Relaxed point defects in Pb3O4 (P42/mbc)

Each is one defect in a periodic cell, named by the atoms that it adds and removes. Nearby atoms may have rearranged, and its site needn't be the most stable one. Unless it was free, the lattice is the bulk crystal's, which may come from another functional.

Tl in place of one Pb atom (O32Pb23Tl, charge -1), relaxed in r2SCAN:
56
Lattice="0 8.9043 -6.629 8.9043 0 -6.629 -8.9043 0 -6.629" pbc="T T T"
Pb 1.464 7.634 -16.574
O -3.271 8.04 -16.578
Pb 0.003 4.455 -14.92
O -1.609 5.905 -14.896
O 2.944 7.364 -14.933
Pb 4.452 8.903 -14.92
O -0.802 3.154 -13.357
Pb 1.285 1.503 -13.286
O 0.799 5.75 -13.344
Pb -5.722 5.917 -13.262
Pb 3.083 5.887 -13.269
Pb -1.285 7.4 -13.266
O -3.642 7.69 -13.263
O 5.317 7.724 -13.262
O -2.914 1.528 -11.605
O 1.548 2.889 -11.602
Tl -0.006 4.445 -11.601
O -1.581 5.983 -11.613
O 7.372 5.976 -11.604
O -5.985 7.381 -11.608
O 2.922 7.377 -11.606
Pb -5.874 3.181 -9.977
O 7.718 3.596 -9.956
O -7.715 5.31 -9.96
Pb 5.879 5.725 -9.969
O 3.235 0.811 -9.942
Pb -1.434 1.368 -9.93
Pb 2.951 3.17 -9.935
O 1.301 5.25 -9.86
Pb -2.959 5.729 -9.919
Pb 1.437 7.536 -9.939
O -3.236 8.09 -9.949
O -1.305 3.651 -9.848
Pb -4.453 -0.001 -8.287
O -2.911 1.502 -8.27
O 5.96 1.536 -8.301
O 1.451 2.842 -8.311
O -7.278 3.018 -8.262
Pb 0.002 4.454 -8.286
O -1.44 6.073 -8.315
O 2.908 7.399 -8.274
O -5.264 1.215 -6.63
O 3.588 1.178 -6.629
Pb 1.274 1.426 -6.608
Pb -3.18 2.989 -6.635
Pb 5.821 3.016 -6.642
O -0.857 3.269 -6.619
O 0.858 5.637 -6.617
Pb -1.272 7.478 -6.602
Pb -4.451 0.001 -4.973
Pb 4.455 0.001 -4.974
O -2.92 1.53 -4.975
O 1.53 2.925 -4.977
Pb -0.001 4.452 -4.972
O 3.27 0.864 -3.316
Pb -1.463 1.273 -3.312

Tl in place of one Pb atom (O32Pb23Tl, charge +1), loosely relaxed in r2SCAN:
56
Lattice="0 8.9043 -6.629 8.9043 0 -6.629 -8.9043 0 -6.629" pbc="T T T"
Pb 1.473 7.599 -16.497
O -3.219 8.076 -16.55
Pb -0.128 4.422 -14.955
O -1.669 5.902 -14.874
O 3 7.327 -14.882
Pb -4.526 8.87 -14.946
Pb 4.516 8.863 -14.9
Tl 1.458 1.962 -13.263
O -0.829 3.164 -13.259
O 0.856 5.443 -13.26
Pb 3.161 5.845 -13.256
Pb -5.701 5.885 -13.257
Pb -1.415 7.418 -13.257
O -3.702 7.71 -13.26
O 5.442 7.731 -13.259
O -2.918 1.538 -11.555
Pb -0.128 4.421 -11.564
O -1.665 5.906 -11.637
O 7.519 6.106 -11.564
O -5.994 7.321 -11.552
O 2.996 7.334 -11.638
Pb -4.526 8.873 -11.572
Pb 4.517 8.866 -11.615
O 1.245 2.677 -11.31
Pb 5.906 5.748 -10.057
Pb -5.913 3.115 -9.977
O 7.639 3.639 -10.04
O 1.201 5.233 -10.031
Pb 1.472 7.601 -10.021
O -3.22 8.076 -9.973
O 3.217 0.786 -9.875
Pb -1.5 1.271 -9.858
Pb 2.993 3.115 -9.916
O -7.702 5.231 -9.86
O -1.264 3.64 -9.848
Pb -3 5.749 -9.829
O -7.664 2.676 -8.585
O -3.057 1.527 -8.254
O 5.987 1.532 -8.327
Pb 0.044 4.491 -8.282
O -1.389 6.104 -8.318
O 2.912 7.314 -8.341
O 1.618 3.01 -8.207
O -5.487 1.072 -6.628
O 3.685 1.198 -6.627
Pb 1.36 1.47 -6.633
Pb 5.686 2.947 -6.63
Pb -3.11 3.037 -6.63
O -0.832 3.29 -6.631
O 0.884 5.675 -6.63
Pb -1.115 7.54 -6.628
O 1.618 3.009 -5.058
O -3.061 1.534 -4.997
Pb 0.042 4.489 -4.979
O 3.217 0.788 -3.376
Pb -1.5 1.27 -3.397

Tl in place of one Pb atom (O32Pb23Tl, atomic moments summing to 0.8 μB), relaxed in r2SCAN:
56
Lattice="0 8.9043 -6.629 8.9043 0 -6.629 -8.9043 0 -6.629" pbc="T T T"
Pb 1.465 7.633 -16.574
O -3.28 8.022 -16.579
Pb 0.003 4.455 -14.924
O -1.62 5.916 -14.903
O 2.95 7.365 -14.935
Pb 4.453 8.902 -14.915
O -0.789 3.156 -13.355
Pb 1.291 1.513 -13.291
O 0.788 5.746 -13.343
Pb -5.724 5.921 -13.262
Pb 3.081 5.892 -13.267
Pb -1.294 7.388 -13.274
O -3.622 7.698 -13.267
O 5.338 7.732 -13.26
O -2.918 1.525 -11.604
O 1.558 2.869 -11.598
Tl -0.006 4.446 -11.603
O -1.593 6 -11.613
O 7.364 5.987 -11.605
O -5.979 7.386 -11.607
O 2.925 7.382 -11.604
Pb -5.875 3.181 -9.98
O 7.72 3.602 -9.958
O -7.717 5.304 -9.96
Pb 5.879 5.726 -9.975
O 3.245 0.83 -9.939
Pb -1.436 1.37 -9.93
Pb 2.941 3.16 -9.928
O -1.3 3.663 -9.851
O 1.298 5.238 -9.862
Pb -2.945 5.739 -9.915
Pb 1.437 7.533 -9.939
O -3.245 8.069 -9.947
Pb -4.454 0 -8.29
O -2.914 1.497 -8.267
O 5.955 1.533 -8.306
O 1.462 2.83 -8.304
O -7.268 3.006 -8.268
Pb 0.002 4.453 -8.282
O -1.451 6.084 -8.309
O 2.909 7.406 -8.272
O -5.287 1.207 -6.632
O 3.57 1.17 -6.627
Pb 1.275 1.426 -6.601
Pb -3.178 2.987 -6.634
Pb 5.823 3.012 -6.644
O -0.851 3.27 -6.618
O 0.853 5.635 -6.618
Pb -1.273 7.479 -6.598
Pb -4.452 0.001 -4.974
Pb 4.455 0.002 -4.974
O -2.925 1.523 -4.974
O 1.54 2.916 -4.977
Pb 0 4.453 -4.973
O 3.28 0.886 -3.317
Pb -1.463 1.275 -3.313
